Relaxed crystal structures

Sc4Pb2O (I4/mmm), relaxed in r2SCAN:
{"group": "I4/mmm", "cell": {"a": 4.337, "c": 15.438}, "sites": [["Sc", "4c", 0, 0.5, 0], ["Sc", "4e", 0, 0, 0.1619], ["Pb", "4e", 0, 0, 0.3557], ["O", "2a", 0, 0, 0]]}

Sc4Tl2O (I4/mmm), relaxed in r2SCAN:
{"group": "I4/mmm", "cell": {"a": 4.318, "c": 15.277}, "sites": [["Sc", "4c", 0, 0.5, 0], ["Sc", "4e", 0, 0, 0.1645], ["Tl", "4e", 0, 0, 0.3584], ["O", "2a", 0, 0, 0]]}

Sc4Pb2O (I4/mmm), relaxed in PBEsol:
{"group": "I4/mmm", "cell": {"a": 4.321, "c": 15.118}, "sites": [["Sc", "4c", 0, 0.5, 0], ["Sc", "4e", 0, 0, 0.1563], ["Pb", "4e", 0, 0, 0.3535], ["O", "2a", 0, 0, 0]]}
